Relaxed structures from a DFT study of these cases:
- an O vacancy with 2 N in place of 2 O beside it near the interface of amorphous Al2O3 on amorphous InGaZnO4
- an O vacancy near the interface of amorphous Al2O3 on amorphous InGaZnO4

They can include metastable forms and reference structures, such as a clean host or a free molecule. Learned potentials proposed many of the starting structures, and made any amorphous part.

A periodic cell (Al52Ga20In20N2O155Zn20, charge +3, net moment 1 μB), relaxed in r2SCAN:
269
Lattice="11 0 0 0 11 0 0 0 25.6374" pbc="T T T"
In 2.197 3.495 0.117
Ga 5.279 4.796 0.059
O 9.688 4.917 0.096
O 0.32 9.987 0.158
Zn 3.649 0.547 0.713
O 5.732 3.044 0.85
O 7.378 8.775 0.794
In 9.435 9.043 1.015
In 0.097 6.117 1.118
N 5.722 6.337 1.17
O 1.392 7.816 1.176
In 3.512 7.773 1.198
Zn 10.69 3.029 1.532
O 0.254 1.067 1.63
O 3.027 2.27 1.577
O 8.788 2.849 1.616
O 3.233 9.856 1.648
Zn 1.357 9.847 1.821
Zn 6.782 10.181 1.935
O 5.317 0.37 2.172
O 0.808 4.454 2.209
Ga 5.706 2.134 2.419
N 6.177 5.993 2.42
O 9.678 7.415 2.459
O 8.713 10.497 2.468
Ga 10.251 0.409 2.985
Zn 8.192 6.244 3.088
O 4.328 7.86 3.139
Ga 2.78 2.137 3.38
Zn 8.635 3.052 3.488
O 0.271 9.797 3.451
In 4.18 10.079 3.582
O 6.998 2.037 3.738
O 4.548 2.824 3.735
O 1.139 6.777 3.66
Zn 5.018 4.869 3.792
Ga 10.763 7.962 3.898
Ga 1.26 4.907 3.951
O 6.267 9.717 4.037
O 2.749 0.475 4.148
O 9.07 4.785 4.088
O 9.786 1.548 4.333
O 1.549 3.024 4.363
O 3.183 5.217 4.445
Zn 2.909 7.166 4.386
In 6.004 7.69 4.468
In 7.746 0.23 4.607
O 7.867 7.094 5.007
Zn 1.474 10.195 4.991
O 2.987 8.948 5.142
O 6.157 4.351 5.324
Ga 5.662 2.533 5.396
Zn 0.022 2.733 5.615
O 10.655 8.107 5.687
O 0.744 4.901 5.825
In 8.196 5.11 5.923
O 8.946 10.241 5.916
O 6.645 1.141 6.132
O 4.968 6.917 6.091
In 2.698 4.017 6.262
O 4.094 2.346 6.455
Zn 0.265 6.53 6.688
In 8.747 8.314 6.743
O 0.963 10.713 6.778
Zn 2.741 0.918 7.037
In 3.836 8.354 7.024
O 1.419 2.51 7.123
O 9.673 2.546 7.076
In 9.959 0.43 7.298
O 9.361 6.313 7.336
O 4.188 10.429 7.347
Zn 5.555 5.451 7.363
O 1.792 7.612 7.577
O 7.334 4.483 7.708
O 6.935 8.847 7.743
In 6.334 10.915 7.817
O 3.907 4.53 7.89
Ga 0.894 9.209 7.878
O 10.15 8.978 8.442
In 7.975 2.62 8.516
Ga 4.306 2.77 8.475
O 8.3 0.411 8.578
O 5.967 1.965 8.661
In 0.197 3.148 8.741
O 3.245 1.218 9.039
Zn 8.428 5.593 8.98
O 4.167 8.361 9.105
O 5.873 6.134 9.241
O 10.809 1.071 9.3
Ga 3.837 10.263 9.287
O 1.931 9.765 9.352
O 9.39 3.926 9.57
Zn 2.228 7.612 9.623
In 6.281 8.194 9.655
O 5.614 10.481 9.916
Zn 1.54 0.58 9.951
O 1.629 3.952 9.967
Ga 9.954 8.002 10.07
O 8.275 7.16 10.16
O 4.458 3.45 10.318
Ga 4.677 5.306 10.365
O 0.442 6.99 10.353
In 9.257 0.301 10.574
Zn 5.925 1.513 10.594
O 7.864 1.879 10.69
O 3.17 6.408 10.774
Ga 2.803 3.033 11.149
O 9.735 9.414 11.275
O 2.074 1.41 11.559
In 1.2 5.394 11.6
In 9.142 3.17 11.664
O 3.403 9.363 11.789
O 5.919 8.472 11.947
O 5.41 5.935 12.009
Zn 7.468 6.417 11.959
Ga 4.224 7.524 11.972
O 10.973 3.713 12.238
O 5.123 1.266 12.287
Zn 5.041 10.349 12.312
O 8.081 4.713 12.45
O 10.059 1.073 12.46
O 2.81 4.227 12.512
Ga 0.879 1.25 12.927
Ga 9.812 8.922 13.071
O 8.298 7.792 13.213
Ga 2.288 9.121 13.271
Zn 4.324 4.876 13.427
O 0.548 8.267 13.378
O 3.244 7.363 13.49
O 0.607 5.621 13.634
Ga 5.919 2.048 13.71
O 7.782 2.218 13.747
Ga 6.69 8.47 13.79
O 1.471 10.748 13.815
O 5.863 3.857 14.018
Al 0.069 4.005 14.057
Al 7.729 4.102 14.069
O 6.242 10.219 14.054
O 0.884 2.433 14.281
O 9.511 10 14.518
Al 0.653 6.996 14.637
In 9.275 1.113 14.755
O 9.428 3.834 14.807
O 7.451 5.589 15.069
O 3.059 9.242 15.079
O 5.72 7.62 15.214
O 4.11 5.693 15.319
Al 3.622 7.516 15.309
O 5.332 1.462 15.398
O 10.196 7.27 15.569
Al 1.868 10.445 15.558
O 1.966 6.77 15.746
Al 6.18 10.935 15.676
O 3.049 3.369 15.787
Al 5.804 5.689 15.827
Al 1.376 2.479 16.037
O 0.663 4.235 16.011
Al 8.653 6.503 16.04
Al 9.803 9.015 15.992
Al 2.441 5.028 16.05
O 7.839 0.285 16.213
O 2.213 0.957 16.288
O 8.173 8.271 16.304
O 10.503 1.858 16.408
Al 4.574 2.759 16.412
O 0.433 9.683 16.36
Al 9.829 3.566 16.634
O 5.721 4.104 16.791
O 5.523 9.76 16.812
Al 6.507 8.221 16.9
O 8.088 2.811 17.164
O 8.964 5.151 17.185
O 3.965 7.652 17.263
O 6.672 6.393 17.361
Al 7.297 4.319 17.575
Al 7.942 1.168 17.742
O 2.528 5.177 17.825
Al 4.178 9.283 17.85
O 2.729 10.148 17.76
O 4.244 1.907 17.916
O 1.519 2.548 18.048
Al 2.599 1.011 18.124
Al 0.971 9.566 18.07
Al 2.731 6.851 18.293
O 10.32 3.488 18.487
O 1.367 7.918 18.523
O 6.503 0.589 18.621
O 10.202 9.081 18.602
Al 10.898 1.788 18.726
Al 1.213 4.264 18.669
O 6.797 8.518 18.678
O 9.322 0.819 18.791
O 0.868 0.194 18.85
O 0.175 5.702 18.965
Al 7.242 6.809 19.102
Al 9.492 5.02 19.183
O 7.491 4.641 19.303
O 8.969 6.79 19.322
Al 10.723 7.418 19.288
Al 5.061 1.511 19.441
Al 6.428 10.032 19.64
O 4.63 9.293 19.651
Al 9.493 10.29 19.68
O 3.299 0.853 19.914
O 3.49 6.739 19.896
O 2.011 4.169 20.336
O 5.976 6.358 20.261
O 0.501 1.914 20.517
O 5.843 2.776 20.481
O 7.976 10.068 20.502
Al 1.068 0.17 20.714
Al 6.144 4.592 20.66
Al 4.898 7.721 20.739
O 5.549 0.281 20.822
O 9.8 4.657 20.941
O 2.141 9.653 20.855
Al 3.794 10.429 20.923
Al 3.001 5.479 21.017
O 0.112 7.452 21.02
O 10.492 10.388 21.087
Al 1.39 2.997 21.548
O 4.461 4.708 21.725
O 6.223 8.553 21.701
Al 6.464 1.523 21.802
Al 0.14 5.714 21.792
Al 1.706 8.092 21.762
O 8.18 2.054 21.965
Al 8.757 3.793 22.026
O 7.248 4.774 22.107
O 1.884 6.268 22.098
O 3.712 8.011 22.098
Al 7.613 9.501 22.134
O 1.157 0.379 22.528
O 2.829 2.427 22.554
O 0.626 4.059 22.671
Al 10.704 10.183 22.835
O 3.931 10.739 22.779
Al 4.209 3.446 22.933
O 9.121 9.038 22.993
O 6.92 10.952 22.997
O 5.613 2.397 23.169
O 10.141 5.983 23.245
Al 2.609 0.801 23.308
O 0.843 8.8 23.285
Al 6.867 5.676 23.546
Al 8.821 1.623 23.616
O 9.312 3.402 23.69
Al 4.217 7.738 23.721
Al 9.432 7.462 23.772
Al 5.387 10.489 23.797
O 10.081 0.468 24.044
Al 10.801 4.439 24.248
O 5.317 6.378 24.175
O 7.751 7.048 24.224
O 5.397 8.864 24.531
O 3.984 3.919 24.663
O 6.901 4.451 24.817
O 2.884 7.952 24.831
Al 6.022 2.116 24.919
O 2.18 0.833 24.998
O 7.744 1.858 24.98
Al 1.083 8.407 25.022
O 5.136 0.624 25.1
O 0.306 2.693 25.249
O 1.235 5.226 25.164
O 10.33 7.715 25.279
Al 0.387 0.841 25.385
Al 6.502 7.68 25.356
Ga 8.392 3.604 25.62

A periodic cell (Al52Ga20In20N2O155Zn20, charge +2), relaxed in r2SCAN:
269
Lattice="11 0 0 0 11 0 0 0 25.6374" pbc="T T T"
Ga 8.394 3.621 0.003
Ga 5.32 4.823 0.144
O 9.696 4.93 0.099
In 2.201 3.532 0.161
O 0.322 9.987 0.177
Zn 3.641 0.543 0.719
O 7.365 8.794 0.764
O 5.753 3.06 0.878
In 9.42 9.033 1.021
In 0.113 6.125 1.125
N 5.58 6.435 1.143
In 3.582 7.729 1.177
O 1.429 7.788 1.157
Zn 10.689 3.032 1.541
O 0.229 1.086 1.632
O 3.031 2.269 1.585
O 8.789 2.878 1.634
O 3.24 9.85 1.609
Zn 1.377 9.752 1.833
Zn 6.751 10.16 1.943
O 5.3 0.372 2.18
O 0.86 4.439 2.176
Ga 5.697 2.13 2.434
O 9.649 7.377 2.436
N 6.173 6.048 2.524
O 8.7 10.491 2.468
Ga 10.248 0.389 2.981
Zn 8.158 6.098 2.965
O 4.175 7.922 3.182
Ga 2.777 2.119 3.387
O 0.243 9.761 3.429
Zn 8.638 3.016 3.518
In 4.149 10.051 3.585
O 6.996 2.014 3.745
O 4.538 2.813 3.749
O 1.082 6.748 3.651
Zn 5.022 4.884 3.776
Ga 1.256 4.888 3.946
Ga 10.696 7.921 3.902
O 6.255 9.661 3.987
O 9.104 4.756 4.083
O 2.725 0.456 4.156
O 9.794 1.52 4.339
In 6.008 7.558 4.25
O 1.533 3.009 4.352
Zn 2.844 7.17 4.409
O 3.163 5.213 4.454
In 7.705 0.175 4.59
O 7.887 7.102 5.013
Zn 1.423 10.169 4.983
O 2.918 8.944 5.202
O 6.15 4.337 5.331
Ga 5.662 2.522 5.392
Zn 0.017 2.711 5.609
O 10.662 8.117 5.691
O 0.735 4.889 5.828
In 8.193 5.144 5.89
O 8.921 10.231 5.917
O 5.021 6.928 6.035
O 6.627 1.112 6.122
In 2.696 4.023 6.258
O 4.089 2.343 6.457
Zn 0.265 6.525 6.684
In 8.713 8.293 6.706
O 0.949 10.717 6.778
Zn 2.737 0.905 7.014
In 3.893 8.34 6.992
O 1.425 2.506 7.116
O 9.681 2.516 7.082
In 9.944 0.398 7.304
Zn 5.56 5.452 7.301
O 9.371 6.316 7.341
O 4.202 10.426 7.343
O 1.798 7.59 7.578
O 7.349 4.483 7.684
O 6.948 8.861 7.779
Ga 0.902 9.191 7.848
In 6.332 10.914 7.824
O 3.915 4.535 7.887
O 10.154 8.986 8.429
In 7.975 2.625 8.496
Ga 4.3 2.764 8.454
O 8.292 0.416 8.591
O 5.967 1.972 8.651
In 0.194 3.135 8.723
O 3.238 1.218 9.026
Zn 8.425 5.595 8.959
O 4.176 8.354 9.088
O 5.878 6.123 9.211
O 10.802 1.07 9.313
O 1.933 9.758 9.333
Ga 3.83 10.255 9.266
O 9.391 3.925 9.56
Zn 2.228 7.598 9.592
In 6.281 8.176 9.65
Zn 1.539 0.569 9.936
O 5.588 10.496 9.942
O 1.618 3.951 9.959
Ga 9.952 8.009 10.048
O 8.278 7.152 10.16
O 4.452 3.443 10.308
Ga 4.672 5.304 10.325
O 0.437 6.998 10.355
In 9.247 0.309 10.579
Zn 5.909 1.545 10.586
O 7.854 1.889 10.696
O 3.166 6.403 10.756
Ga 2.794 3.033 11.135
O 9.724 9.416 11.268
O 2.063 1.41 11.548
In 9.139 3.187 11.641
In 1.195 5.397 11.586
O 3.398 9.357 11.781
Zn 7.465 6.418 11.946
O 5.916 8.464 11.939
O 5.404 5.931 11.981
Ga 4.214 7.52 11.955
O 10.964 3.72 12.234
Zn 5.055 10.353 12.247
O 5.115 1.274 12.284
O 8.076 4.716 12.449
O 10.053 1.075 12.474
O 2.802 4.227 12.502
Ga 0.876 1.253 12.922
Ga 9.805 8.92 13.061
O 8.292 7.789 13.212
Ga 2.289 9.128 13.264
Zn 4.322 4.88 13.404
O 0.546 8.276 13.376
O 3.245 7.361 13.481
O 0.605 5.627 13.625
Ga 5.91 2.05 13.706
O 7.771 2.221 13.76
Ga 6.681 8.474 13.779
O 1.473 10.754 13.816
O 5.855 3.861 14.012
Al 0.065 4.012 14.05
O 6.251 10.226 14.037
Al 7.724 4.101 14.066
O 0.893 2.446 14.269
O 9.502 9.996 14.512
Al 0.652 7.001 14.629
In 9.27 1.11 14.748
O 9.425 3.842 14.805
O 7.447 5.589 15.066
O 3.06 9.245 15.069
O 5.72 7.621 15.206
O 4.108 5.696 15.312
Al 3.626 7.52 15.298
O 5.329 1.461 15.396
O 10.194 7.27 15.563
Al 1.873 10.448 15.56
O 1.966 6.777 15.739
Al 6.185 10.935 15.66
O 3.05 3.373 15.786
Al 5.8 5.691 15.822
Al 1.373 2.489 16.026
O 0.664 4.245 15.999
Al 2.441 5.033 16.04
Al 8.65 6.502 16.033
Al 9.799 9.015 15.984
O 7.838 0.288 16.214
O 2.209 0.969 16.28
O 8.174 8.268 16.311
O 10.503 1.869 16.391
Al 4.571 2.757 16.411
O 0.428 9.688 16.352
Al 9.819 3.566 16.63
O 5.717 4.104 16.786
O 5.525 9.76 16.79
Al 6.506 8.225 16.907
O 8.079 2.807 17.179
O 8.955 5.152 17.181
O 3.962 7.666 17.251
O 6.659 6.394 17.359
Al 7.289 4.32 17.577
O 2.718 10.156 17.728
Al 7.922 1.157 17.756
O 2.526 5.186 17.814
Al 4.177 9.305 17.83
O 4.247 1.901 17.915
O 1.519 2.559 18.041
Al 2.596 1.02 18.118
Al 0.966 9.576 18.062
Al 2.726 6.863 18.275
O 10.32 3.499 18.48
O 1.365 7.929 18.517
O 6.498 0.558 18.643
O 10.203 9.094 18.6
Al 10.902 1.803 18.723
Al 1.213 4.277 18.665
O 6.784 8.509 18.686
O 0.868 0.204 18.843
O 9.334 0.838 18.774
O 0.173 5.714 18.953
Al 7.235 6.8 19.107
Al 9.492 5.031 19.179
O 7.481 4.664 19.302
O 8.966 6.799 19.312
Al 10.719 7.429 19.283
Al 5.072 1.498 19.44
O 4.59 9.315 19.621
Al 6.42 9.975 19.737
Al 9.516 10.32 19.673
O 3.277 0.858 19.914
O 3.491 6.738 19.873
O 2.01 4.186 20.333
O 5.975 6.366 20.283
O 0.508 1.934 20.509
O 5.849 2.783 20.47
O 8.014 10.149 20.507
Al 1.087 0.191 20.708
Al 6.134 4.596 20.674
Al 4.882 7.74 20.686
O 5.525 0.302 20.837
O 9.796 4.67 20.935
O 2.138 9.661 20.856
Al 3.788 10.438 20.93
Al 3.004 5.492 21.014
O 0.109 7.46 21.013
O 10.514 10.402 21.082
O 6.242 8.693 21.488
Al 1.397 3.011 21.551
O 4.454 4.711 21.728
Al 6.457 1.545 21.807
Al 0.138 5.729 21.796
Al 1.693 8.113 21.761
O 8.178 2.072 21.974
Al 8.76 3.81 22.033
O 7.246 4.781 22.114
O 1.891 6.294 22.093
O 3.745 8.035 22.067
Al 7.632 9.551 22.121
O 1.164 0.411 22.519
O 2.829 2.461 22.578
O 0.625 4.082 22.661
Al 10.712 10.207 22.834
O 3.922 10.761 22.784
Al 4.205 3.483 22.977
O 9.115 9.049 22.985
O 6.913 10.974 22.996
O 5.612 2.426 23.173
O 10.134 5.998 23.241
Al 2.607 0.827 23.32
O 0.837 8.823 23.279
Al 8.827 1.643 23.626
Al 6.854 5.677 23.558
O 9.323 3.416 23.69
Al 4.205 7.755 23.703
Al 9.42 7.473 23.78
Al 5.379 10.526 23.805
O 10.086 0.482 24.046
O 5.306 6.397 24.116
O 7.737 7.057 24.223
Al 10.81 4.444 24.254
O 5.415 8.881 24.464
O 4.014 3.944 24.714
O 6.903 4.461 24.833
O 2.881 7.991 24.8
Al 6.02 2.157 24.931
O 2.175 0.829 25.002
O 7.744 1.881 24.984
Al 1.097 8.418 25.02
O 5.133 0.661 25.102
O 1.24 5.242 25.148
O 0.322 2.707 25.25
O 10.334 7.726 25.274
Al 0.394 0.845 25.409
Al 6.465 7.683 25.359

A periodic cell (Al52Ga20In20N2O155Zn20, charge +2), relaxed in r2SCAN:
269
Lattice="11 0 0 0 11 0 0 0 25.6374" pbc="T T T"
Ga 8.509 3.622 0.141
N 5.37 6.789 0.109
In 2.301 3.587 0.226
O 0.29 10.023 0.195
O 7.555 9.336 0.382
Zn 3.652 0.593 0.71
Zn 7.233 0.207 1.011
O 9.198 5.209 0.951
In 3.541 7.796 1.028
Ga 6.03 5.158 1.096
O 1.424 7.822 1.098
In 9.477 9.053 1.129
O 5.736 3.242 1.16
In 0.101 6.16 1.162
O 3.099 2.255 1.623
O 8.994 2.605 1.615
O 3.33 9.875 1.552
O 0.383 1.052 1.686
Zn 10.869 2.983 1.665
Zn 1.454 9.891 1.815
O 5.619 0.338 2.119
O 1.032 4.445 2.101
O 8.767 10.644 2.426
O 9.707 7.46 2.527
Ga 5.763 2.1 2.565
N 6.513 5.618 2.83
Zn 8.515 5.673 2.803
O 4.382 7.715 2.916
Ga 10.366 0.381 3.068
Ga 2.86 2.036 3.423
O 0.352 9.751 3.429
In 4.368 9.916 3.447
Zn 8.78 2.864 3.554
O 1.181 6.712 3.581
O 7.14 1.943 3.779
O 4.607 2.667 3.898
Ga 1.4 4.861 3.915
Ga 10.828 7.923 3.941
O 2.889 0.322 4.023
Zn 5.171 4.71 4.005
O 9.386 4.537 4.216
Zn 3.035 7.085 4.235
In 6.218 7.339 4.203
O 1.615 2.984 4.313
O 6.206 9.418 4.25
O 3.286 5.142 4.441
In 7.602 10.938 4.413
O 10.022 1.491 4.454
O 3.097 8.828 5.041
Zn 1.64 10.106 4.955
O 8.019 6.98 5.168
Ga 5.699 2.366 5.528
Zn 0.071 2.88 5.592
O 6.247 4.141 5.556
O 10.803 8.105 5.726
O 0.879 4.896 5.798
O 8.956 10.146 5.758
O 6.607 0.88 6.036
In 8.357 5.037 5.955
O 5.106 6.801 5.99
In 2.785 4.008 6.29
O 4.09 2.273 6.527
Zn 0.392 6.501 6.709
In 8.811 8.244 6.716
O 1.004 10.695 6.698
In 4.002 8.274 6.905
In 9.958 0.486 6.99
O 9.701 2.609 7.049
Zn 2.724 0.875 7.06
O 1.458 2.519 7.11
Zn 5.669 5.376 7.323
O 4.209 10.358 7.323
O 9.554 6.249 7.4
O 1.892 7.604 7.545
O 7.478 4.501 7.785
O 7.047 8.809 7.816
Ga 0.927 9.187 7.806
In 6.385 10.831 7.801
O 3.985 4.495 7.934
O 8.386 0.419 8.422
O 10.201 8.929 8.423
In 8.03 2.606 8.511
Ga 4.334 2.712 8.486
O 6.015 1.928 8.598
In 0.244 3.087 8.728
O 3.279 1.166 9.045
Zn 8.611 5.547 9.01
O 4.232 8.291 9.047
O 10.886 1.016 9.195
O 5.908 6.078 9.234
Ga 3.859 10.18 9.223
O 1.961 9.717 9.312
Zn 2.281 7.541 9.539
O 9.48 3.847 9.635
In 6.325 8.107 9.64
Zn 1.579 0.524 9.939
O 5.619 10.45 9.918
O 1.66 3.906 9.985
Ga 10.007 7.951 10.027
O 8.334 7.091 10.19
O 4.493 3.399 10.344
Ga 4.693 5.266 10.315
O 0.485 6.933 10.334
In 9.324 0.237 10.391
Zn 5.956 1.463 10.539
O 7.89 1.794 10.627
O 3.184 6.355 10.756
Ga 2.838 2.998 11.16
O 9.73 9.377 11.213
O 2.092 1.38 11.56
In 1.184 5.327 11.572
In 9.149 3.061 11.673
O 3.405 9.334 11.75
Zn 7.513 6.373 11.949
Ga 4.216 7.491 11.938
O 5.914 8.443 11.944
O 5.416 5.904 11.998
O 5.143 1.24 12.247
Zn 5.065 10.324 12.188
O 10.049 1.003 12.329
O 0.004 3.587 12.281
O 8.13 4.666 12.454
O 2.78 4.17 12.561
Ga 0.825 1.26 12.857
Ga 9.788 8.965 13.013
O 8.298 7.797 13.225
Ga 2.283 9.137 13.223
O 0.529 8.297 13.335
Zn 4.334 4.859 13.388
O 3.232 7.369 13.464
O 0.482 5.611 13.57
Ga 5.935 2.009 13.666
O 7.802 2.194 13.726
Ga 6.669 8.469 13.759
O 1.463 10.762 13.771
O 5.858 3.819 14.001
O 6.261 10.222 14.041
Al 0.016 3.978 14.068
Al 7.706 4.086 14.061
O 0.602 2.265 14.368
Al 0.619 6.998 14.55
O 9.504 10.046 14.482
In 9.337 1.167 14.773
O 9.375 3.803 14.857
O 7.421 5.598 15.05
O 3.023 9.252 15.063
O 5.707 7.629 15.216
O 4.08 5.701 15.314
Al 3.582 7.526 15.274
O 5.33 1.467 15.372
O 10.182 7.293 15.514
Al 1.826 10.46 15.51
Al 6.2 10.95 15.647
O 1.922 6.771 15.672
O 3.009 3.373 15.765
Al 5.775 5.729 15.812
O 0.642 4.242 15.913
Al 9.784 9.03 15.925
Al 2.391 5.04 16.015
Al 8.646 6.525 15.978
Al 1.335 2.49 16.062
O 7.844 0.352 16.219
O 2.165 0.96 16.282
O 8.169 8.284 16.306
O 0.393 9.708 16.348
Al 4.564 2.778 16.364
O 10.486 1.919 16.601
Al 9.781 3.631 16.675
O 5.697 4.134 16.772
O 5.525 9.783 16.789
Al 6.502 8.246 16.903
O 8.947 5.219 17.169
O 3.902 7.695 17.237
O 8.06 2.882 17.256
O 6.623 6.414 17.373
Al 7.258 4.408 17.585
Al 7.889 1.214 17.764
O 2.35 5.246 17.797
Al 4.159 9.336 17.805
O 2.684 10.158 17.769
O 4.232 1.928 17.872
O 1.527 2.598 18.034
Al 2.579 1.036 18.11
Al 0.926 9.59 18.061
Al 2.688 6.893 18.27
O 10.358 3.632 18.511
O 1.272 7.898 18.51
Al 10.864 1.833 18.599
O 10.175 9.143 18.642
O 6.465 0.601 18.65
O 6.764 8.535 18.696
O 0.826 0.228 18.831
O 9.281 0.909 18.807
Al 1.212 4.27 18.785
Al 7.23 6.825 19.109
O 7.453 4.764 19.321
Al 9.431 5.026 19.334
O 8.978 6.812 19.292
Al 5.046 1.559 19.409
Al 10.668 7.498 19.363
O 0.218 5.684 19.521
O 4.571 9.393 19.614
Al 6.393 10.024 19.748
Al 9.485 10.389 19.675
O 3.53 6.748 19.823
O 3.304 0.913 19.884
O 2.198 4.123 20.311
O 0.501 1.987 20.43
O 5.843 2.901 20.414
O 6.005 6.452 20.355
O 7.986 10.204 20.506
Al 0.996 0.25 20.707
Al 4.864 7.806 20.657
Al 6.131 4.702 20.756
O 5.552 0.412 20.887
O 2.087 9.745 20.872
Al 3.754 10.507 20.921
Al 3.005 5.544 21.005
O 9.551 4.686 21.08
O 10.956 7.657 21.091
O 10.435 10.493 21.109
Al 1.446 2.994 21.47
O 6.189 8.812 21.47
Al 0.049 5.789 21.621
Al 6.447 1.759 21.713
O 4.437 4.797 21.804
Al 1.579 8.195 21.771
O 1.8 6.363 21.959
O 3.705 8.072 22.012
Al 7.623 9.573 22.102
O 8.143 2.17 22.189
Al 8.687 3.884 22.337
O 7.12 4.807 22.309
O 1.067 0.501 22.535
O 2.81 2.451 22.523
O 0.593 4.076 22.498
O 3.885 10.848 22.764
Al 10.636 10.283 22.858
Al 4.168 3.469 22.956
O 9.073 9.069 22.979
O 7.064 0.034 23.108
O 5.621 2.466 23.119
O 10.21 6.026 23.242
Al 2.535 0.864 23.327
O 0.76 8.91 23.285
Al 8.374 1.241 23.742
Al 4.151 8.003 23.656
Al 6.728 5.664 23.783
Al 9.431 7.487 23.751
Al 5.369 10.815 23.761
O 9.275 3.7 24.025
O 9.938 0.497 24.118
Al 10.973 4.399 24.097
O 5.112 6.486 24.223
O 7.68 7.112 24.154
O 5.431 9.106 24.257
O 4.095 3.635 24.72
O 2.815 8.197 24.707
O 2.138 0.8 25.005
Al 5.725 2.615 25.033
Al 1.025 8.498 25.018
O 5.103 0.886 25.105
O 6.845 4.475 25.08
O 1.151 5.24 25.147
O 7.515 1.854 25.178
Al 6.631 8.168 25.162
O 0.382 2.759 25.261
O 10.292 7.739 25.28
Al 0.373 0.883 25.437
